Relaxed surfaces of La3SnO2 (I4/mmm)

Miller indices refer to the conventional cell with roughly a = 4.8 Å, c = 12.2 Å. A slab's termination, or an adsorbate's site, needn't be the most stable one. Unless it was free, the lattice is the bulk crystal's, which may come from another functional.

A (312) slab (21 La, 14 O and 7 Sn atoms), relaxed in r2SCAN+rVV10:
42
Lattice="6.969 0 0 0.3238 13.6892 0 0 0 25.6608" pbc="T T F"
O 1.798 3.685 8.195
La 1.764 1.4 8.313
La 3.606 5.077 8.528
La 6.341 8.493 8.519
Sn 0.317 11.965 8.598
O 5.667 6.233 8.982
O 3.501 13.571 9.454
La 3.635 11.119 9.641
La 0.195 4.362 9.739
La 5.302 0.783 9.91
Sn 2.105 7.7 9.977
O 0.477 1.896 10.341
O 5.325 9.204 10.499
La 1.805 0.041 11.415
Sn 3.797 3.517 11.429
La 5.377 6.847 11.36
La 0.305 10.323 11.465
O 2.508 11.278 11.811
O 6.897 4.998 12.164
La 0.076 2.607 12.842
La 1.985 6.038 12.83
La 3.894 9.47 12.819
Sn 5.632 12.883 12.83
O 4.043 7.079 13.496
O 1.463 0.799 13.85
La 3.665 1.753 14.196
Sn 7.142 8.56 14.232
La 2.165 12.035 14.246
La 5.563 5.23 14.301
O 5.614 2.872 15.162
O 3.493 10.181 15.319
Sn 1.865 4.376 15.684
La 5.637 11.293 15.751
La 3.775 7.715 15.922
La 0.335 0.957 16.02
O 0.793 12.195 16.207
O 5.272 5.844 16.679
Sn 3.653 0.111 17.063
La 4.598 3.583 17.142
La 0.364 6.999 17.132
La 2.207 10.676 17.348
O 2.172 8.391 17.466

A (215) slab (42 La, 28 O and 14 Sn atoms), relaxed in r2SCAN+rVV10:
84
Lattice="9.7405 0 0 -2.1455 17.9396 0 0 0 26.923" pbc="T T F"
O 0.411 5.622 8.095
La 3.701 16.981 8.094
La -2.05 17.878 8.052
O 4.169 14.817 8.24
La -0.249 7.733 8.327
La 2.554 5.646 8.853
Sn 6.161 6.414 8.887
Sn -0.073 15.428 8.868
O 2.005 7.813 9.241
La 6.195 14.485 9.198
La 8.631 4.258 9.306
O 6.059 16.93 9.307
O -0.543 9.776 9.548
La 2.633 13.616 9.545
O 5.201 0.683 9.555
La 4.949 3.098 9.775
La -1.075 12.057 10.104
Sn 1.095 1.948 10.333
La 1.699 9.916 10.411
Sn 4.982 11.215 10.362
La 7.281 0.816 10.763
O 7.043 3.264 10.936
O 3.788 4.994 10.881
La 7.336 8.767 10.966
O 1.146 12.317 11.01
La 1.391 17.697 11.034
O 7.618 14.04 11.217
La 3.779 7.525 11.336
La 7.505 16.524 11.558
Sn -0.09 6.353 11.787
Sn 3.779 15.432 12.043
La 6.055 5.259 12.142
La 0.129 14.299 12.339
La 2.367 4.118 12.531
O 2.717 9.506 12.543
O 5.89 7.772 12.565
O -0.048 16.734 12.703
O 8.651 0.531 12.772
La 6.171 13.181 12.864
La 8.436 3.016 13.013
La 2.483 11.967 13.122
Sn 4.754 1.859 13.462
Sn -1.189 10.829 13.462
La 4.88 9.692 13.801
La 1.073 0.703 13.91
La 1.192 8.477 14.059
O 0.858 3.188 14.151
O 7.411 4.925 14.22
O 4.646 12.152 14.38
O 1.473 13.886 14.358
La 4.996 17.541 14.392
La 7.234 7.359 14.584
La 1.308 16.4 14.781
Sn 3.585 6.227 14.88
Sn 7.454 15.305 15.136
La -0.142 5.134 15.365
La 3.584 14.134 15.587
O -0.254 7.619 15.706
La 5.972 3.962 15.889
O 6.217 9.341 15.913
O 2.466 0.455 15.987
La 0.027 12.891 15.957
O 3.576 16.665 16.042
La 2.228 2.903 16.16
La 5.664 11.742 16.512
Sn 8.414 1.77 16.59
Sn 2.381 10.444 16.561
La 8.438 9.601 16.819
La 4.559 0.621 17.148
O 4.308 3.036 17.368
La 4.73 8.042 17.378
O 7.906 11.883 17.375
O 1.304 4.728 17.616
La -1.268 17.401 17.617
La 1.169 7.173 17.725
O 5.358 13.846 17.682
Sn 1.202 15.244 18.036
Sn 7.436 6.23 18.055
La 4.81 16.012 18.07
La 7.612 13.925 18.596
O 3.194 6.841 18.683
La 3.662 4.678 18.829
O 6.953 16.037 18.828
La -0.327 3.78 18.871

A (103) slab (30 La, 20 O and 10 Sn atoms), relaxed in r2SCAN+rVV10:
60
Lattice="4.812 0 0 0 18.8774 0 0 0 31.1433" pbc="T T F"
La 0 18.709 8.093
La 0 3.928 8.677
O 2.406 3.992 9.204
O 0 13.14 9.397
La 2.406 13.341 9.356
La 0 10.681 9.504
O 0 1.479 9.596
Sn 0 7.417 9.622
O 2.406 11.069 9.643
Sn 2.406 17.156 9.672
La 2.406 1.88 10.264
La 2.406 5.714 10.886
La 0 15.226 11.035
La 2.406 9.49 11.572
La 0 0.113 11.852
O 0 10.11 11.861
O 2.406 0.514 12.365
Sn 0 3.809 12.504
O 2.406 7.249 12.748
Sn 2.406 13.611 12.678
O 0 16.747 12.861
La 0 7.733 13.137
La 2.406 17.133 13.371
La 0 11.588 13.768
La 2.406 2.033 14.17
La 2.406 5.863 14.732
La 0 15.367 14.927
O 0 6.27 15.22
Sn 2.406 9.692 15.36
O 2.406 15.789 15.441
O 0 13.006 15.703
Sn 0 0.224 15.783
O 2.406 3.647 15.923
La 2.406 13.428 16.216
La 0 4.054 16.411
La 0 7.883 16.973
La 2.406 17.207 17.375
La 0 11.661 17.773
La 2.406 2.184 18.006
O 2.406 12.047 18.282
O 0 2.667 18.395
Sn 0 15.183 18.465
Sn 2.406 6.108 18.639
O 0 9.403 18.779
La 2.406 9.804 19.291
O 2.406 18.684 19.282
La 0 0.426 19.571
La 2.406 13.568 20.108
La 0 4.203 20.258
La 0 8.037 20.88
Sn 2.406 2.5 21.521
O 2.406 8.438 21.547
Sn 0 11.638 21.471
O 0 17.725 21.5
La 2.406 18.114 21.639
O 2.406 15.654 21.746
La 0 15.454 21.788
O 0 5.925 21.939
La 2.406 5.989 22.467
La 2.406 10.085 23.05

A (103) slab (42 La, 28 O and 14 Sn atoms), relaxed in r2SCAN+rVV10:
84
Lattice="4.812 0 0 0 18.8774 0 0 0 37.3446" pbc="T T F"
La 0 18.696 8.062
La 0 3.969 8.684
O 2.406 4.013 9.206
La 2.406 13.313 9.316
O 0 13.12 9.384
O 0 1.471 9.564
Sn 0 7.422 9.65
La 0 10.675 9.581
Sn 2.406 17.115 9.632
O 2.406 11.056 9.688
La 2.406 1.873 10.21
La 2.406 5.723 10.911
La 0 15.17 11.01
La 2.406 9.518 11.646
La 0 0.082 11.798
O 0 10.09 11.959
O 2.406 0.484 12.299
Sn 0 3.823 12.474
Sn 2.406 13.545 12.69
O 2.406 7.27 12.786
O 0 16.706 12.824
La 0 7.728 13.168
La 2.406 17.101 13.294
La 0 11.558 13.871
La 2.406 2.058 14.056
La 2.406 5.903 14.781
La 0 15.304 14.872
O 0 6.299 15.266
O 2.406 15.717 15.387
Sn 2.406 9.71 15.491
Sn 0 0.232 15.646
O 0 13.006 15.829
O 2.406 3.63 15.861
La 0 4.046 16.329
La 2.406 13.415 16.317
La 0 7.875 17.07
La 2.406 17.25 17.175
La 2.406 2.188 17.893
La 0 11.638 17.881
O 0 2.622 18.367
O 2.406 12.046 18.408
Sn 2.406 6.033 18.624
Sn 0 15.402 18.72
O 0 9.388 18.936
O 2.406 18.812 18.977
La 0 0.369 19.452
La 2.406 9.797 19.464
La 0 4.184 20.169
La 2.406 13.56 20.275
La 0 8.019 21.028
La 2.406 17.389 21.015
O 2.406 8.428 21.515
O 0 17.804 21.483
Sn 2.406 2.325 21.699
Sn 0 11.725 21.853
O 0 5.718 21.958
O 2.406 15.136 22.079
La 2.406 6.13 22.472
La 0 15.532 22.563
La 0 0.499 23.288
La 2.406 9.876 23.474
La 0 4.333 24.05
La 2.406 13.706 24.177
O 2.406 4.729 24.521
O 0 14.165 24.559
Sn 0 7.89 24.655
Sn 2.406 17.612 24.87
O 0 2.074 25.045
O 2.406 11.345 25.386
La 2.406 2.475 25.546
La 0 11.917 25.698
La 2.406 6.264 26.334
La 0 15.712 26.433
La 0 0.685 27.135
Sn 0 4.319 27.712
O 0 10.378 27.657
Sn 2.406 14.012 27.695
O 2.406 1.086 27.781
La 2.406 10.759 27.763
La 0 8.122 28.028
O 2.406 8.314 27.96
O 0 17.422 28.139
La 2.406 17.466 28.66
La 2.406 2.738 29.283

A (001) slab (9 La, 6 O and 3 Sn atoms), relaxed in r2SCAN+rVV10 with the first 6 atoms held:
18
Lattice="4.812 0 0 0 4.812 0 0 0 31.4885" pbc="T T F"
Sn 0 0 13.902
La 2.406 2.406 13.902
O 2.406 2.406 16.299
La 2.406 0 16.943
La 0 2.406 16.943
O 0 0 17.587
La 0 0 7.792
Sn 2.406 2.406 8.13
O 0 0 10.124
La 2.406 0 10.816
La 0 2.406 10.816
O 2.406 2.406 11.566
La 0 0 19.959
Sn 2.406 2.406 20.069
O 0 0 22.627
La 2.406 0 22.898
La 0 2.406 22.898
O 2.406 2.406 23.53

A (217) slab (48 La, 32 O and 16 Sn atoms), relaxed in r2SCAN+rVV10:
96
Lattice="10.76 0 0 2.152 19.3618 0 0 0 26.4557" pbc="T T F"
O 9.408 0.314 8.245
La 7.33 1.098 8.212
O 10.51 10.105 8.203
La 8.394 10.777 8.226
Sn 2.479 15.058 8.186
La 4.361 6.925 8.677
La 5.279 16.572 8.699
O 8.573 3.072 8.944
La 11.703 11.951 8.859
O 9.568 12.742 8.886
La 10.639 2.034 9.007
O 5.526 2.017 9.389
Sn 7.515 7.494 9.351
O 6.615 11.846 9.377
Sn 8.552 17.113 9.378
La 11.876 17.781 9.576
La 3.386 3.018 9.677
La 4.364 12.772 9.705
La 10.819 8.397 9.769
La 6.631 4.06 10.031
La 7.774 13.807 10.033
O 4.307 5.306 10.225
O 5.522 14.878 10.296
O 1.106 3.51 10.635
La 9.737 4.861 10.688
Sn 3.21 9.182 10.679
Sn 4.237 18.909 10.665
O 2.164 13.02 10.791
La 10.885 14.471 10.875
La 5.368 0.343 11.194
La 6.414 10.106 11.222
La 2.141 5.64 11.552
La 3.246 15.249 11.608
O 10.778 6.895 11.668
O 11.86 16.543 11.691
Sn 8.625 1.123 11.876
Sn 9.68 10.792 11.899
O 7.604 5.236 11.955
O 8.641 14.835 12.048
La 5.41 6.46 12.209
La 6.489 16.111 12.256
La 1.031 2.112 12.61
La 2.076 11.697 12.665
La 8.632 7.317 12.818
La 9.704 16.961 12.889
O 6.443 8.58 13.046
Sn 4.335 2.927 13.121
O 7.504 18.222 13.055
Sn 5.349 12.506 13.335
O 3.241 6.853 13.41
O 4.332 16.574 13.401
La 1.052 8.117 13.637
La 2.132 17.834 13.567
La 7.608 3.737 13.791
La 8.653 13.322 13.846
La 4.274 8.974 14.246
La 5.347 18.685 14.2
O 1.043 0.599 14.408
O 2.08 10.197 14.5
Sn 10.764 4.642 14.556
Sn 11.819 14.31 14.58
La 6.438 0.184 14.848
O 9.665 8.538 14.787
O 10.736 18.252 14.765
La 7.543 9.794 14.903
La 3.269 5.327 15.234
La 4.316 15.091 15.262
La 9.559 0.963 15.581
O 7.52 2.413 15.665
Sn 6.474 6.252 15.777
La 10.707 10.572 15.768
O 8.578 11.923 15.821
Sn 7.599 15.886 15.791
O 4.162 0.556 16.159
O 5.377 10.128 16.231
La 1.91 1.626 16.423
La 3.053 11.374 16.425
La 9.625 7.037 16.687
La 5.32 2.661 16.751
La 6.298 12.416 16.778
La 10.72 17.015 16.879
O 3.069 3.587 17.079
Sn 2.169 7.94 17.104
O 4.158 13.416 17.066
Sn 3.284 17.682 17.078
La 9.805 13.4 17.449
O 11.87 12.362 17.512
O 10.876 2.691 17.569
La 8.741 3.483 17.597
La 5.323 8.509 17.779
La 6.557 18.224 17.757
La 1.29 4.656 18.23
La 2.354 14.336 18.244
O 11.036 15.119 18.211
Sn 7.205 0.376 18.269
O 9.934 5.329 18.252

A (103) slab (15 La, 10 O and 5 Sn atoms), relaxed in r2SCAN+rVV10 with the first 12 atoms held:
30
Lattice="4.812 0 0 -2.406 9.4387 0 0 0 30.3681" pbc="T T F"
La 0 0.359 12.471
La 0 4.158 13.246
La 0 7.957 14.021
O 2.406 8.372 14.514
Sn 2.406 2.318 14.796
O 0 5.703 15.079
La 2.406 6.117 15.572
La 0 0.478 16.347
La 0 4.278 17.122
O 2.406 4.692 17.614
Sn 0 8.077 17.897
O 0 2.023 18.18
La 2.406 5.926 8.513
O 0 5.686 8.585
La 0 3.283 8.896
Sn 0 0.043 9.002
O 2.406 3.667 8.972
La 0 7.784 10.258
La 2.406 2.186 10.984
O 0 2.74 11.279
Sn 2.406 6.121 11.959
O 0 9.37 12.046
La 2.406 2.442 18.67
La 2.406 6.176 19.522
La 0 0.596 20.198
O 2.406 0.984 20.852
Sn 0 4.228 20.868
O 2.406 7.866 21.195
La 0 8.006 21.734
La 2.406 2.597 22.413

A (213) slab (36 La, 24 O and 12 Sn atoms), relaxed in r2SCAN+rVV10:
72
Lattice="10.76 0 0 -2.152 13.7709 0 0 0 27.0451" pbc="T T F"
La -1.959 13.549 7.959
La 0.384 3.577 8.508
La -0.549 9.679 8.737
Sn 3.15 0.404 8.937
O 6.025 3.25 8.885
O 4.997 10.154 8.936
Sn 2.049 7.365 8.966
O 8.724 11.579 8.96
La 4.006 4.183 9.126
O 9.485 4.755 9.064
La 2.962 11.075 9.126
La 6.337 1.038 9.541
La 5.156 7.987 9.742
La 7.465 4.55 10.095
La 6.475 11.403 10.11
O 0.794 10.799 10.348
O 1.956 4.079 10.43
Sn 9.641 1.272 10.563
O 5.268 5.707 10.613
O 4.22 12.582 10.618
Sn 8.426 8.356 10.916
La -0.101 5.607 11.022
La -1.095 12.14 11.258
La 2.02 2.022 11.65
La 1.099 8.983 11.888
La 3.135 5.678 12.05
La 2.154 12.605 12.097
O 8.578 5.143 12.329
O 7.506 11.997 12.414
Sn 5.376 2.375 12.49
Sn 4.301 9.389 12.616
La 5.415 13.199 12.843
O -0.034 13.663 12.845
La 6.474 6.312 12.912
O 1.071 6.826 12.868
La 8.686 2.987 13.363
La 7.454 9.952 13.683
La 9.666 6.627 14.133
O 4.309 6.113 14.177
O 3.262 13.046 14.2
La 8.573 13.511 14.202
Sn 1.079 3.55 14.429
O 8.634 0.942 14.631
Sn 0.004 10.564 14.555
O 7.562 7.796 14.717
La 3.226 0.333 14.948
La 2.245 7.261 14.995
La 4.281 3.956 15.157
La 3.36 10.916 15.395
La 6.475 0.799 15.787
La 5.481 7.332 16.023
Sn 7.713 4.583 16.129
O 1.16 0.357 16.427
O 0.112 7.232 16.432
Sn 6.499 11.667 16.482
O 3.424 8.859 16.615
O 4.586 2.139 16.697
La 9.665 1.536 16.935
La 8.675 8.388 16.951
La 0.224 4.952 17.303
La -0.957 11.901 17.504
La 2.418 1.864 17.919
La 1.374 8.755 17.919
O 6.655 8.184 17.981
O 7.416 1.36 18.085
O 0.383 2.785 18.109
Sn 3.331 5.574 18.08
Sn 2.229 12.535 18.108
O -0.645 9.689 18.16
La 5.929 3.259 18.308
La 4.996 9.362 18.537
La 5.187 13.161 19.086

A (112) slab (15 La, 10 O and 5 Sn atoms), relaxed in r2SCAN+rVV10:
30
Lattice="6.8052 0 0 0 6.969 0 0 0 29.8588" pbc="T T F"
O 0 1.273 8.226
La 1.747 0.098 8.985
La 5.058 0.098 8.985
La 0 3.457 9.046
Sn 3.403 3.784 9.062
O 0 5.771 9.997
O 3.403 6.892 10.807
La 1.706 5.455 11.938
La 5.1 5.455 11.938
Sn 0 1.997 11.98
La 3.403 1.982 11.974
O 3.403 4.072 13.161
O 0 5.192 13.761
La 0 0.324 14.929
Sn 3.403 0.324 14.929
La 1.698 3.808 14.929
La 5.107 3.808 14.929
O 0 2.425 16.098
O 3.403 3.545 16.697
La 1.706 2.162 17.921
La 5.1 2.162 17.921
Sn 0 5.619 17.878
La 3.403 5.635 17.884
O 3.403 0.725 19.052
O 0 1.846 19.861
Sn 3.403 3.833 20.797
La 0 4.16 20.813
La 1.747 0.55 20.874
La 5.058 0.55 20.874
O 0 6.344 21.633

A (118) slab (36 La, 24 O and 12 Sn atoms), relaxed in r2SCAN+rVV10:
72
Lattice="6.8052 0 0 3.4026 14.9075 0 0 0 32.2982" pbc="T T F"
O 4.336 3.238 8.15
La 5.42 5.161 8.27
La 6.592 10.854 8.594
Sn 3.223 11.163 8.743
La 2.3 2.532 9.017
O 7.099 3.909 9.061
O 0.624 0.684 9.287
La 5.702 2.058 9.79
La 3.174 8.125 9.9
Sn 6.653 8.057 10.09
O 3.593 0.813 10.187
La 8.612 13.694 10.248
O 6.67 12.112 10.512
La 5.138 14.192 10.716
Sn 3.798 4.906 11.227
La 7.297 4.957 11.378
La 4.887 10.894 11.938
O 3.258 12.705 11.865
O 3.29 8.972 12.04
La 8.309 10.854 11.987
La 3.565 1.82 12.711
Sn 7.006 1.945 12.851
La 5.146 7.646 13.152
O 6.651 9.558 13.29
O 7.034 5.969 13.522
La 8.54 7.885 13.618
Sn 6.633 13.62 13.993
La 3.179 13.736 13.992
O 3.6 6.473 14.649
La 5.363 4.598 14.707
O 3.559 2.839 14.877
La 1.943 4.682 14.889
Sn 3.206 10.585 15.398
La 6.534 10.572 15.435
La 1.689 1.449 15.925
O 6.96 3.384 16.067
O 10.053 14.61 16.231
La 5.116 1.638 16.373
La 3.674 7.423 16.863
Sn 7.002 7.409 16.9
O 3.246 0.248 17.421
La 8.265 13.313 17.409
O 6.608 11.521 17.649
La 4.845 13.396 17.591
La 7.029 4.258 18.307
Sn 3.575 4.375 18.306
La 8.473 10.11 18.681
O 3.174 12.025 18.776
O 3.557 8.436 19.008
La 5.061 10.348 19.146
Sn 6.605 1.142 19.447
La 3.24 1.267 19.588
La 1.898 7.141 20.311
O 6.918 9.022 20.259
O 6.949 5.289 20.433
La 5.321 7.1 20.36
La 9.716 13.037 20.92
Sn 6.41 13.088 21.071
La 5.069 3.803 21.582
O 3.537 5.882 21.786
O 3.213 2.274 22.111
La 1.596 4.3 22.05
Sn 3.555 9.937 22.208
La 7.033 9.869 22.398
La 1.103 1.028 22.508
O 6.182 2.403 23.011
O 9.914 14.085 23.238
La 4.505 0.555 23.281
Sn 6.984 6.831 23.555
La 3.616 7.14 23.704
La 4.787 12.833 24.029
O 5.872 14.756 24.148

A (001) slab (18 La, 12 O and 6 Sn atoms), relaxed in r2SCAN+rVV10:
36
Lattice="6.8052 0 0 0 6.8052 0 0 0 33.8857" pbc="T T F"
La 2.833 2.852 8.069
La 0.565 6.255 8.069
O 2.343 0.735 8.49
O 1.054 4.138 8.49
La 0.015 3.391 10.647
La 3.382 6.793 10.647
Sn 3.466 3.356 11.139
Sn 6.737 6.758 11.139
O 0.017 3.369 13.073
O 3.381 6.772 13.073
La 1.702 1.671 13.771
La 5.104 1.667 13.772
La 1.696 5.073 13.771
La 5.099 5.07 13.772
O 3.391 3.369 14.496
O 0.007 6.771 14.496
La 3.397 3.372 16.854
Sn 6.799 3.372 16.854
La 0 6.774 16.854
Sn 3.404 6.774 16.854
O 3.391 3.375 19.212
O 0.007 6.778 19.212
La 1.696 1.67 19.936
La 5.099 1.674 19.935
La 1.702 5.073 19.936
La 5.104 5.077 19.935
O 0.017 3.374 20.634
O 3.381 6.777 20.634
Sn 3.466 3.388 22.569
Sn 6.737 6.791 22.569
La 0.015 3.353 23.061
La 3.382 6.756 23.061
O 1.054 2.606 25.218
O 2.343 6.009 25.218
La 0.565 0.489 25.638
La 2.833 3.892 25.638

A (211) slab (30 La, 20 O and 10 Sn atoms), relaxed in r2SCAN+rVV10:
60
Lattice="9.7405 0 0 -2.8406 13.6455 0 0 0 26.2354" pbc="T T F"
Sn 0.698 9.048 8.118
La 8.312 2.477 8.499
La 7.088 9.052 8.471
La 3.149 11.089 8.842
O 2.941 5.862 8.891
O 1.586 12.741 8.87
La 4.588 4.342 8.979
La 0.693 5.717 9.165
O 6.215 2.576 9.274
O 4.869 9.418 9.324
La -0.555 12.152 9.295
Sn 7.062 6.335 10.048
Sn 5.731 13.312 9.983
La 4.945 0.75 10.341
O -0.369 3.593 10.283
La 3.455 7.632 10.284
O -1.927 10.365 10.411
La 1.204 1.918 11.069
La -0.244 8.772 11.179
O 2.666 0.018 11.265
O 1.21 6.828 11.294
La 5.714 9.992 11.513
La 7.177 3.134 11.571
Sn 3.694 3.981 12.093
Sn 2.164 10.893 12.133
O 5.867 1.286 12.634
La -0.044 5.127 12.605
O 4.378 8.108 12.607
La -1.501 11.988 12.64
La 5.943 6.328 13.118
La 4.523 13.151 13.118
La 3.646 0.668 13.596
O 7.508 4.548 13.628
La 2.189 7.529 13.631
O 6.019 11.37 13.601
Sn -0.018 1.763 14.103
Sn -1.548 8.675 14.143
La 6.172 2.664 14.722
La 4.709 9.522 14.665
O 0.936 5.828 14.942
O -0.521 12.638 14.971
La 2.389 3.883 15.056
La 0.942 10.738 15.167
O 4.073 2.291 15.824
La 6.941 11.906 15.894
La 8.432 5.024 15.951
O 2.514 9.063 15.953
Sn 4.824 6.32 16.187
Sn 3.314 12.989 16.253
La 2.7 0.504 16.941
O 7.017 3.238 16.911
O 5.671 10.079 16.961
La 1.452 6.938 17.07
O -0.796 6.793 17.345
La 7.298 8.313 17.256
La 8.737 1.567 17.393
O -2.281 13.56 17.365
La 3.574 10.179 17.736
La 4.799 3.604 17.765
Sn 1.447 3.607 18.117

A (110) slab (30 La, 20 O and 10 Sn atoms), relaxed in r2SCAN+rVV10:
60
Lattice="6.8052 0 0 0 12.1638 0 0 0 32.653" pbc="T T F"
La 5.104 3.041 8.206
La 5.104 9.123 8.206
Sn 3.613 0 9.501
Sn 6.595 6.082 9.501
O 6.708 2.324 9.582
O 3.5 3.758 9.582
O 3.5 8.406 9.582
O 6.708 9.84 9.582
La 0.15 0 9.703
La 3.252 6.082 9.703
La 1.701 3.041 10.973
La 1.701 9.123 10.973
La 5.104 3.041 11.42
La 5.104 9.123 11.42
La 3.356 0 12.93
O 3.301 2.391 12.91
O 0.102 3.69 12.91
La 0.047 6.082 12.93
O 0.102 8.473 12.91
O 3.301 9.772 12.91
Sn 6.75 0 12.952
Sn 3.458 6.082 12.952
La 1.701 3.041 14.577
La 1.701 9.123 14.577
La 5.104 3.041 14.674
La 5.104 9.123 14.674
La 0.034 0 16.326
Sn 3.447 0 16.326
O 0.059 2.39 16.326
O 3.343 3.691 16.326
La 3.369 6.082 16.326
Sn 6.761 6.082 16.326
O 3.343 8.472 16.326
O 0.059 9.773 16.326
La 5.104 3.041 17.979
La 5.104 9.123 17.979
La 1.701 3.041 18.076
La 1.701 9.123 18.076
La 3.356 0 19.723
Sn 6.75 0 19.701
O 3.301 2.391 19.743
O 0.102 3.69 19.743
La 0.047 6.082 19.723
Sn 3.458 6.082 19.701
O 0.102 8.473 19.743
O 3.301 9.772 19.743
La 5.104 3.041 21.233
La 5.104 9.123 21.233
La 1.701 3.041 21.679
La 1.701 9.123 21.679
La 0.15 0 22.95
La 3.252 6.082 22.95
O 6.708 2.324 23.071
O 3.5 3.758 23.071
O 3.5 8.406 23.071
O 6.708 9.84 23.071
Sn 3.613 0 23.152
Sn 6.595 6.082 23.152
La 5.104 3.041 24.447
La 5.104 9.123 24.447

A (217) slab (24 La, 16 O and 8 Sn atoms), relaxed in r2SCAN+rVV10 with the first 20 atoms held:
48
Lattice="9.7405 0 0 -1.1886 10.6941 0 0 0 26.9689" pbc="T T F"
O 1.112 3.371 11.363
La 0.116 1.095 11.538
La 3.797 8 11.876
La 8.668 4.211 12.214
O 7.672 1.935 12.389
Sn 3.797 0.422 12.552
O 8.475 9.603 12.715
La 7.479 7.327 12.89
La 2.609 3.538 13.228
La 6.291 10.443 13.566
O 5.294 8.167 13.741
Sn 1.42 6.654 13.904
O 7.287 5.14 14.067
La 6.291 2.864 14.242
La 0.232 9.769 14.58
La 5.102 5.98 14.918
O 4.106 3.704 15.093
Sn 0.232 2.191 15.256
O 6.098 0.678 15.419
La 3.913 9.096 15.594
La 9.597 0.089 8.009
Sn 8.942 3.163 8.722
La 2.752 9.747 8.781
O 4.436 1.205 8.946
La 7.299 6.1 9.231
O 1.596 0.099 9.453
La 2.604 2.343 9.626
Sn 6.315 9.313 9.984
O 2.208 7.912 10.076
La 1.327 5.641 10.189
La 6.266 1.77 10.339
O 8.783 6.376 10.937
La 0.066 8.694 10.865
Sn 4.991 4.847 11.233
La 8.771 5.275 15.914
La 3.917 1.487 16.216
Sn 7.613 8.461 16.432
O 1.739 9.898 16.49
O 3.479 6.849 16.65
La 3.135 4.493 17.23
La 7.635 0.782 17.294
La 1.404 7.531 17.346
Sn 6.455 3.796 17.635
O 0.922 5.292 17.775
O 2.204 2.373 18.147
La 1.478 0.19 18.247
La 0.069 3.372 18.805
O 9.325 1.194 18.868

A (107) slab (42 La, 28 O and 14 Sn atoms), relaxed in r2SCAN+rVV10:
84
Lattice="9.624 0 0 -2.406 17.9065 0 0 0 27.0807" pbc="T T F"
O -0.005 6.418 7.937
La 7.229 17.448 7.993
La 0.001 8.572 8.242
O 5.275 5.571 8.421
La 4.824 7.745 8.619
O 2.351 7.925 8.774
O 7.276 7.961 8.783
La 1.826 5.608 9.041
La 7.672 5.612 8.952
Sn -0.045 15.635 9.021
Sn 4.859 15.652 9.017
La 2.426 13.342 9.432
La 7.2 13.372 9.499
La 4.819 3.627 9.8
O -0.006 0.651 9.931
O 4.811 1.159 10.06
O 2.501 3.499 10.338
O 7.135 3.49 10.301
La 2.548 0.975 10.544
La -0.01 3.1 10.493
Sn 0.009 11.216 10.497
Sn 4.809 11.161 10.512
La 7.074 0.961 10.554
La 2.379 8.909 11.061
La 7.248 8.913 11.068
La 2.402 16.631 11.26
O 2.411 14.134 11.619
La 7.224 16.722 11.586
Sn -0.001 6.49 11.746
O 7.216 14.162 11.72
Sn 4.806 6.61 11.854
O 0.043 16.962 12.169
O 4.776 16.959 12.167
La 0.026 14.438 12.297
La 4.788 14.446 12.304
La 2.508 4.275 12.739
La 7.114 4.268 12.739
La 2.413 12.143 13.139
La 7.212 12.14 13.123
O 2.391 9.614 13.302
O 7.231 9.616 13.308
Sn 0 2.066 13.54
Sn 4.812 2.066 13.54
O -0.013 12.422 13.772
O 4.827 12.424 13.779
La 4.805 9.895 13.941
La 0.006 9.898 13.958
La 0.104 17.77 14.341
La 4.71 17.763 14.342
La 2.43 7.592 14.777
La 7.192 7.6 14.784
O 2.442 5.079 14.913
O 7.175 5.076 14.911
Sn 2.412 15.428 15.227
Sn 7.219 15.548 15.335
O 0.002 7.876 15.361
La -0.006 5.316 15.495
O 4.807 7.904 15.462
La 4.816 5.407 15.821
La -0.03 13.125 16.012
La 4.839 13.129 16.02
La 2.55 3.17 16.527
La 7.076 3.157 16.537
La 0.01 1.032 16.588
Sn 7.209 10.821 16.583
Sn 2.409 10.877 16.569
O 7.123 0.632 16.743
O 2.489 0.642 16.78
O 4.813 2.972 17.021
O 0.006 3.48 17.149
La 4.805 0.505 17.28
La 0.018 8.666 17.582
La 4.792 8.695 17.649
La 5.392 16.43 18.039
Sn 2.359 6.386 18.064
Sn 7.263 6.403 18.06
La -0.454 16.426 18.128
O -0.058 14.076 18.298
O 4.867 14.113 18.307
La 2.394 14.293 18.462
O 1.943 16.467 18.659
La 7.217 13.466 18.839
La -0.011 4.59 19.088
O 7.223 15.62 19.144

A (116) slab (18 La, 12 O and 6 Sn atoms), relaxed in r2SCAN+rVV10:
36
Lattice="6.8052 0 0 0 11.8823 0 0 0 24.9837" pbc="T T F"
O 0 4.736 8.078
La 1.711 3.353 8.286
La 5.094 3.353 8.286
La 3.403 8.892 8.256
Sn 0 9.4 8.439
O 0 1.78 8.564
O 3.403 1.972 9.482
La 0 6.403 9.734
La 1.659 0.22 9.788
La 5.146 0.22 9.788
Sn 3.403 6.148 10.011
O 3.403 10.263 10.062
O 0 11.166 11.371
La 3.403 3.171 11.669
Sn 0 3.413 11.688
La 1.689 9.294 11.679
La 5.116 9.294 11.679
O 0 7.451 11.943
O 3.403 8.114 13.041
Sn 3.403 0.27 13.295
La 0 0.511 13.314
La 1.714 6.271 13.305
La 5.091 6.271 13.305
O 3.403 4.399 13.613
O 0 5.302 14.922
Sn 0 9.417 14.973
La 1.744 3.463 15.196
La 5.062 3.463 15.196
La 3.403 9.162 15.25
O 0 1.711 15.502
O 3.403 1.903 16.42
Sn 3.403 6.165 16.544
La 1.691 0.33 16.698
La 5.114 0.33 16.698
La 0 6.673 16.727
O 3.403 10.829 16.905
